Relaxed structures from a DFT study of the Σ17 (410)[001] symmetric tilt grain boundary in CsCl-type NiAl

They can include metastable forms and reference structures, such as a clean host or a free molecule. Learned potentials proposed many of the starting structures, and made any amorphous part.

One form of the boundary (38 Al and 38 Ni atoms), relaxed in r2SCAN:
76
Lattice="2.8638 0 0 0 11.8076 0 0 0 27.1091" pbc="T T T"
Ni 0 10.418 0.181
Al 1.432 3.149 0.399
Ni 0 7.595 0.864
Al 1.432 0.376 1.133
Ni 0 4.848 1.511
Al 1.432 9.36 1.878
Ni 0 2.143 2.116
Al 1.432 6.53 2.603
Ni 0 11.124 2.871
Al 1.432 3.83 3.275
Ni 0 8.288 3.568
Al 1.432 1.144 3.84
Ni 0 5.48 4.445
Al 1.432 10.004 4.679
Ni 0 2.938 5.104
Al 1.432 7.301 5.26
Ni 0 11.798 5.364
Al 1.432 1.602 6.544
Al 1.432 4.584 6.544
Ni 0 8.988 6.544
Ni 0 11.798 7.725
Al 1.432 7.301 7.829
Ni 0 2.938 7.984
Al 1.432 10.004 8.41
Ni 0 5.48 8.644
Al 1.432 1.144 9.249
Ni 0 8.288 9.521
Al 1.432 3.83 9.814
Ni 0 11.124 10.218
Al 1.432 6.53 10.485
Ni 0 2.143 10.973
Al 1.432 9.36 11.211
Ni 0 4.848 11.577
Al 1.432 0.376 11.956
Ni 0 7.595 12.225
Al 1.432 3.149 12.689
Ni 0 10.418 12.907
Al 1.432 5.904 13.322
Ni 0 1.389 13.736
Al 1.432 8.658 13.954
Ni 0 4.213 14.418
Al 1.432 11.431 14.688
Ni 0 6.96 15.066
Al 1.432 2.448 15.432
Ni 0 9.665 15.67
Al 1.432 5.278 16.158
Ni 0 0.684 16.425
Al 1.432 7.977 16.829
Ni 0 3.519 17.123
Al 1.432 10.663 17.394
Ni 0 6.328 17.999
Al 1.432 1.804 18.233
Ni 0 8.87 18.659
Al 1.432 4.507 18.815
Ni 0 0.009 18.919
Ni 0 2.82 20.099
Al 1.432 7.224 20.099
Al 1.432 10.206 20.099
Ni 0 0.009 21.279
Al 1.432 4.507 21.383
Ni 0 8.87 21.539
Al 1.432 1.804 21.965
Ni 0 6.328 22.199
Al 1.432 10.663 22.803
Ni 0 3.519 23.075
Al 1.432 7.977 23.369
Ni 0 0.684 23.773
Al 1.432 5.278 24.04
Ni 0 9.665 24.527
Al 1.432 2.448 24.765
Ni 0 6.96 25.132
Al 1.432 11.431 25.51
Ni 0 4.213 25.78
Al 1.432 8.658 26.244
Ni 0 1.389 26.462
Al 1.432 5.904 26.876

One form of the boundary (70 Al and 70 Ni atoms), relaxed in r2SCAN:
140
Lattice="5.7275 0 0 0 11.8076 0 0 0 25.0781" pbc="T T T"
Al 0 1.595 0.191
Al 2.864 1.593 0.197
Ni 1.421 6.041 0.585
Ni 4.306 6.041 0.585
Al 0 10.622 0.859
Al 2.864 10.617 0.864
Ni 1.431 3.305 1.293
Ni 4.296 3.305 1.293
Al 2.864 7.773 1.598
Al 0 7.787 1.687
Ni 1.418 0.543 1.933
Ni 4.309 0.543 1.933
Al 0 5.035 2.335
Al 2.864 5.033 2.326
Ni 1.447 9.579 2.542
Ni 4.28 9.579 2.542
Al 0 2.251 3.015
Al 2.864 2.257 3.011
Ni 1.462 6.709 3.401
Ni 4.266 6.709 3.401
Al 2.864 11.287 3.628
Al 0 11.193 3.675
Ni 1.431 4.152 4.103
Ni 4.296 4.152 4.103
Ni 0 8.508 4.227
Al 2.864 8.539 4.191
Ni 1.421 1.068 4.768
Ni 4.307 1.068 4.768
Al 2.864 5.9 5.447
Al 0 5.999 5.411
Ni 1.481 10.296 5.391
Ni 4.246 10.296 5.391
Al 0 2.892 5.555
Al 2.864 2.883 5.557
Al 0 8.752 6.541
Al 2.864 8.807 6.709
Al 0 0.02 6.797
Al 2.864 0.027 6.816
Ni 1.424 4.355 6.881
Ni 4.303 4.355 6.881
Ni 1.442 6.963 7.445
Ni 4.285 6.963 7.445
Al 0 2.635 8.083
Al 2.864 2.637 8.084
Ni 1.394 10.045 8.132
Ni 4.333 10.045 8.132
Al 0 5.382 8.615
Al 2.864 5.374 8.619
Ni 1.431 0.825 8.874
Ni 4.296 0.825 8.874
Al 0 8.167 9.19
Al 2.864 8.16 9.232
Ni 1.431 3.668 9.726
Ni 4.296 3.668 9.726
Al 0 10.933 9.933
Al 2.864 10.924 9.907
Ni 1.429 6.466 10.33
Ni 4.299 6.466 10.33
Al 0 1.88 10.69
Al 2.864 1.884 10.693
Ni 1.432 9.196 10.951
Ni 4.296 9.196 10.951
Al 0 4.722 11.412
Al 2.864 4.724 11.407
Ni 1.438 0.124 11.671
Ni 4.289 0.124 11.671
Al 0 7.498 12.059
Al 2.864 7.493 12.065
Ni 1.421 2.971 12.43
Ni 4.306 2.971 12.43
Al 0 10.213 12.73
Al 2.864 10.215 12.736
Ni 1.421 5.767 13.124
Ni 4.306 5.767 13.124
Al 0 1.186 13.398
Al 2.864 1.191 13.403
Ni 1.431 8.503 13.832
Ni 4.296 8.503 13.832
Al 2.864 4.035 14.137
Al 0 4.021 14.226
Ni 1.418 11.264 14.472
Ni 4.309 11.264 14.472
Al 0 6.773 14.874
Al 2.864 6.775 14.865
Ni 1.447 2.229 15.081
Ni 4.28 2.229 15.081
Al 2.864 9.55 15.55
Al 0 9.556 15.554
Ni 1.462 5.098 15.94
Ni 4.266 5.098 15.94
Al 2.864 0.521 16.167
Al 0 0.615 16.214
Ni 1.431 7.656 16.642
Ni 4.296 7.656 16.642
Al 2.864 3.269 16.73
Ni 0 3.299 16.766
Ni 1.421 10.74 17.307
Ni 4.307 10.74 17.307
Ni 1.481 1.512 17.93
Ni 4.246 1.512 17.93
Al 0 5.808 17.95
Al 2.864 5.907 17.986
Al 0 8.916 18.094
Al 2.864 8.925 18.096
Al 0 3.056 19.08
Al 2.864 3.001 19.248
Al 0 11.788 19.336
Ni 1.424 7.452 19.42
Ni 4.303 7.452 19.42
Al 2.864 11.781 19.355
Ni 1.442 4.844 19.984
Ni 4.285 4.844 19.984
Al 0 9.172 20.622
Al 2.864 9.17 20.623
Ni 1.394 1.762 20.671
Ni 4.333 1.762 20.671
Al 0 6.425 21.154
Al 2.864 6.433 21.159
Ni 1.431 10.983 21.413
Ni 4.296 10.983 21.413
Al 0 3.64 21.729
Al 2.864 3.647 21.771
Ni 1.431 8.139 22.265
Ni 4.296 8.139 22.265
Al 2.864 0.883 22.446
Al 0 0.874 22.472
Ni 1.429 5.342 22.869
Ni 4.299 5.342 22.869
Al 0 9.927 23.229
Al 2.864 9.923 23.232
Ni 1.432 2.611 23.49
Ni 4.296 2.611 23.49
Al 2.864 7.084 23.946
Al 0 7.086 23.951
Ni 1.438 11.683 24.21
Ni 4.289 11.683 24.21
Al 0 4.309 24.598
Al 2.864 4.315 24.604
Ni 1.421 8.836 24.969
Ni 4.306 8.836 24.969

One form of the boundary (36 Al and 36 Ni atoms), relaxed in r2SCAN:
72
Lattice="2.8638 0 0 0 11.8076 0 0 0 25.7581" pbc="T T T"
Ni 2.148 8.72 0.169
Al 0.716 1.444 0.501
Ni 2.148 5.925 0.847
Al 0.716 10.493 1.174
Ni 2.148 3.156 1.542
Al 0.716 7.649 1.904
Ni 2.148 0.475 2.258
Al 0.716 4.93 2.577
Ni 2.148 9.383 2.85
Al 0.716 2.208 3.446
Ni 2.148 6.751 3.708
Al 0.716 11.136 3.864
Al 0.716 8.475 4.728
Ni 0.716 4.987 4.901
Ni 2.148 0.886 5.014
Al 2.148 3.276 5.752
Ni 0.716 10.706 6.185
Al 2.148 6.287 6.312
Ni 0.716 1.647 6.91
Al 2.148 8.989 7.14
Ni 0.716 4.493 7.459
Al 2.148 11.748 7.829
Ni 0.716 7.211 8.146
Al 2.148 2.744 8.538
Ni 0.716 10.006 8.899
Al 2.148 5.501 9.201
Ni 0.716 0.997 9.582
Al 2.148 8.264 9.896
Ni 0.716 3.78 10.261
Al 2.148 11.066 10.607
Ni 0.716 6.548 10.936
Al 2.148 2.043 11.309
Ni 0.716 9.324 11.63
Al 2.148 4.821 11.996
Ni 0.716 0.291 12.326
Al 2.148 7.6 12.684
Ni 0.716 3.088 13.048
Al 2.148 10.364 13.38
Ni 0.716 5.883 13.726
Al 2.148 1.314 14.053
Ni 0.716 8.652 14.421
Al 2.148 4.159 14.783
Ni 0.716 11.332 15.137
Al 2.148 6.878 15.456
Ni 0.716 2.424 15.729
Al 2.148 9.6 16.325
Ni 0.716 5.056 16.587
Al 2.148 0.672 16.743
Al 2.148 3.332 17.607
Ni 2.148 6.821 17.78
Ni 0.716 10.921 17.893
Al 0.716 8.532 18.631
Ni 2.148 1.102 19.064
Al 0.716 5.521 19.191
Ni 2.148 10.16 19.789
Al 0.716 2.819 20.019
Ni 2.148 7.314 20.338
Al 0.716 0.06 20.708
Ni 2.148 4.597 21.025
Al 0.716 9.063 21.417
Ni 2.148 1.802 21.778
Al 0.716 6.307 22.08
Ni 2.148 10.811 22.461
Al 0.716 3.543 22.775
Ni 2.148 8.028 23.14
Al 0.716 0.742 23.486
Ni 2.148 5.26 23.815
Al 0.716 9.765 24.188
Ni 2.148 2.483 24.509
Al 0.716 6.986 24.875
Ni 2.148 11.516 25.206
Al 0.716 4.208 25.563

One form of the boundary (36 Al and 36 Ni atoms), relaxed in r2SCAN:
72
Lattice="2.8638 0 0 0 11.8076 0 0 0 25.7123" pbc="T T T"
Ni 1.432 7.239 0.265
Al 0 0 0.545
Ni 1.432 4.568 0.826
Al 0 8.948 1.339
Ni 1.432 1.819 1.483
Al 0 6.237 2.001
Ni 1.432 10.718 2.28
Al 0 3.553 2.557
Al 0 0.709 3.197
Ni 1.432 7.881 3.157
Ni 1.432 5.257 3.76
Al 0 9.664 4.038
Ni 1.432 2.571 4.23
Al 0 6.919 5.038
Ni 1.432 11.369 4.967
Al 0 4.248 5.51
Al 0 1.363 5.719
Ni 1.432 8.749 5.777
Ni 1.432 2.916 6.973
Ni 1.432 5.882 6.973
Al 0 10.517 6.973
Al 0 1.363 8.228
Ni 1.432 8.749 8.169
Al 0 4.248 8.436
Al 0 6.919 8.908
Ni 1.432 11.369 8.979
Ni 1.432 2.571 9.717
Al 0 9.664 9.908
Ni 1.432 5.257 10.187
Al 0 0.709 10.749
Ni 1.432 7.881 10.79
Al 0 3.553 11.389
Ni 1.432 10.718 11.667
Al 0 6.237 11.945
Ni 1.432 1.819 12.464
Al 0 8.948 12.608
Ni 1.432 4.568 13.121
Al 0 0 13.401
Ni 1.432 7.239 13.682
Al 0 2.859 14.195
Ni 1.432 9.989 14.339
Al 0 5.57 14.858
Ni 1.432 1.089 15.136
Al 0 8.254 15.414
Ni 1.432 3.926 16.013
Al 0 11.099 16.054
Ni 1.432 6.551 16.616
Al 0 2.144 16.894
Ni 1.432 9.237 17.086
Ni 1.432 0.438 17.824
Al 0 4.889 17.894
Al 0 7.56 18.366
Ni 1.432 3.059 18.633
Al 0 10.445 18.575
Al 0 1.291 19.829
Ni 1.432 5.926 19.829
Ni 1.432 8.892 19.829
Ni 1.432 3.059 21.026
Al 0 10.445 21.084
Al 0 7.56 21.292
Ni 1.432 0.438 21.835
Al 0 4.889 21.764
Ni 1.432 9.237 22.573
Al 0 2.144 22.765
Ni 1.432 6.551 23.043
Ni 1.432 3.926 23.646
Al 0 11.099 23.605
Al 0 8.254 24.245
Ni 1.432 1.089 24.523
Al 0 5.57 24.801
Ni 1.432 9.989 25.32
Al 0 2.859 25.464

The cleaved cell (38 Al and 38 Ni atoms), relaxed in r2SCAN:
76
Lattice="2.8638 0 0 0 11.8076 0 0 0 40.1091" pbc="T T F"
Al 1.435 1.655 6.199
Ni 0.003 0.011 7.206
Ni 0.003 2.787 7.78
Al 1.435 9.995 7.984
Ni 0.003 5.44 8.45
Al 1.435 1.056 8.849
Ni 0.003 8.309 9.075
Al 1.435 3.818 9.466
Ni 0.003 11.068 9.815
Al 1.435 6.55 10.024
Ni 0.003 2.086 10.571
Al 1.435 9.298 10.768
Ni 0.003 4.843 11.252
Al 1.435 0.313 11.55
Ni 0.003 7.561 11.823
Al 1.435 3.109 12.283
Ni 0.003 10.34 12.507
Al 1.435 5.88 12.936
Ni 0.003 1.342 13.316
Al 1.435 8.613 13.555
Ni 0.003 4.174 14.015
Al 1.435 11.383 14.274
Ni 0.003 6.922 14.674
Al 1.435 2.399 15.017
Ni 0.003 9.62 15.273
Al 1.435 5.238 15.759
Ni 0.003 0.636 16.013
Al 1.435 7.933 16.436
Ni 0.003 3.475 16.702
Al 1.435 10.623 16.991
Ni 0.003 6.282 17.61
Al 1.435 1.76 17.816
Ni 0.003 8.831 18.253
Al 1.435 4.452 18.407
Ni 0.003 11.778 18.514
Ni 0.003 2.766 19.691
Al 1.435 7.184 19.701
Al 1.435 10.162 19.695
Ni 0.003 11.78 20.869
Al 1.435 4.454 20.981
Ni 0.003 8.827 21.134
Al 1.435 1.762 21.566
Ni 0.003 6.274 21.796
Al 1.435 10.62 22.393
Ni 0.003 3.474 22.682
Al 1.435 7.928 22.952
Ni 0.003 0.641 23.364
Al 1.435 5.228 23.637
Ni 0.003 9.614 24.115
Al 1.435 2.402 24.364
Ni 0.003 6.907 24.716
Al 1.435 11.386 25.092
Ni 0.003 4.165 25.385
Al 1.435 8.6 25.83
Ni 0.003 1.345 26.06
Al 1.435 5.864 26.474
Ni 0.003 10.354 26.84
Al 1.435 3.098 27.122
Ni 0.003 7.557 27.578
Al 1.435 0.322 27.814
Ni 0.003 4.809 28.201
Al 1.435 9.313 28.573
Ni 0.003 2.06 28.839
Al 1.435 6.516 29.327
Ni 0.003 11.101 29.524
Al 1.435 3.769 29.956
Ni 0.003 8.275 30.307
Al 1.435 1.024 30.594
Ni 0.003 5.513 31.129
Al 1.435 10.083 31.254
Ni 0.003 2.682 31.67
Al 1.435 7.277 32.149
Ni 0.003 0.022 32.299
Al 1.435 4.307 32.673
Ni 0.003 9.092 32.92
Al 1.435 10.734 33.91

The cleaved cell (38 Al and 38 Ni atoms, net moment 0.6 μB), relaxed in r2SCAN:
76
Lattice="2.8638 0 0 0 11.8076 0 0 0 40.1091" pbc="T T F"
Ni 0.003 11.691 6.028
Al 1.435 9.953 6.821
Al 1.435 1.059 7.521
Ni 0.003 8.334 7.958
Ni 0.003 11.082 8.638
Al 1.435 6.517 8.781
Ni 0.003 2.018 9.258
Al 1.435 9.325 9.596
Ni 0.003 4.849 9.916
Al 1.435 0.353 10.302
Ni 0.003 7.554 10.591
Al 1.435 3.118 10.911
Ni 0.003 10.386 11.299
Al 1.435 5.844 11.618
Ni 0.003 1.384 12.054
Al 1.435 8.613 12.301
Ni 0.003 4.154 12.705
Al 1.435 11.421 13.027
Ni 0.003 6.901 13.37
Al 1.435 2.42 13.742
Ni 0.003 9.637 13.991
Al 1.435 5.232 14.463
Ni 0.003 0.666 14.752
Al 1.435 7.935 15.145
Ni 0.003 3.484 15.429
Al 1.435 10.626 15.716
Ni 0.003 6.281 16.318
Al 1.435 1.774 16.551
Ni 0.003 8.823 16.98
Al 1.435 4.464 17.132
Ni 0.003 11.785 17.233
Ni 0.003 2.778 18.425
Al 1.435 7.185 18.427
Al 1.435 10.168 18.413
Ni 0.003 11.792 19.582
Al 1.435 4.454 19.715
Ni 0.003 8.834 19.859
Al 1.435 1.764 20.295
Ni 0.003 6.273 20.526
Al 1.435 10.636 21.102
Ni 0.003 3.465 21.416
Al 1.435 7.931 21.669
Ni 0.003 0.646 22.086
Al 1.435 5.22 22.374
Ni 0.003 9.632 22.807
Al 1.435 2.397 23.113
Ni 0.003 6.918 23.428
Al 1.435 11.395 23.819
Ni 0.003 4.156 24.141
Al 1.435 8.63 24.52
Ni 0.003 1.33 24.816
Al 1.435 5.873 25.179
Ni 0.003 10.37 25.574
Al 1.435 3.075 25.875
Ni 0.003 7.6 26.237
Al 1.435 0.306 26.586
Ni 0.003 4.819 26.907
Al 1.435 9.332 27.294
Ni 0.003 2.025 27.63
Al 1.435 6.565 27.956
Ni 0.003 11.059 28.325
Al 1.435 3.764 28.648
Ni 0.003 8.307 29.014
Al 1.435 0.979 29.383
Ni 0.003 5.518 29.647
Al 1.435 10.046 30.113
Ni 0.003 2.718 30.386
Al 1.435 7.253 30.735
Ni 0.003 11.783 31.082
Al 1.435 4.491 31.378
Ni 0.003 8.975 31.778
Al 1.435 1.643 32.183
Ni 0.003 6.245 32.522
Ni 0.003 3.437 33.024
Al 1.435 7.99 33.425
Al 1.435 5.027 34.081
